Relaxed crystal structures

Y6In3O2 (I4/mmm), relaxed in r2SCAN:
{"group": "I4/mmm", "cell": {"a": 4.684, "c": 24.672}, "sites": [["Y", "4e", 0, 0, 0.3045], ["Y", "8g", 0, 0.5, 0.085], ["In", "2a", 0, 0, 0], ["In", "4e", 0, 0, 0.1755], ["O", "4e", 0, 0, 0.3994]]}

YMgCd (P-62m), relaxed in r2SCAN:
{"group": "P-62m", "cell": {"a": 7.435, "c": 4.707}, "sites": [["Y", "3f", 0.4237, 0, 0], ["Mg", "3g", 0.7604, 0, 0.5], ["Cd", "1a", 0, 0, 0], ["Cd", "2d", "1/3", "2/3", 0.5]]}
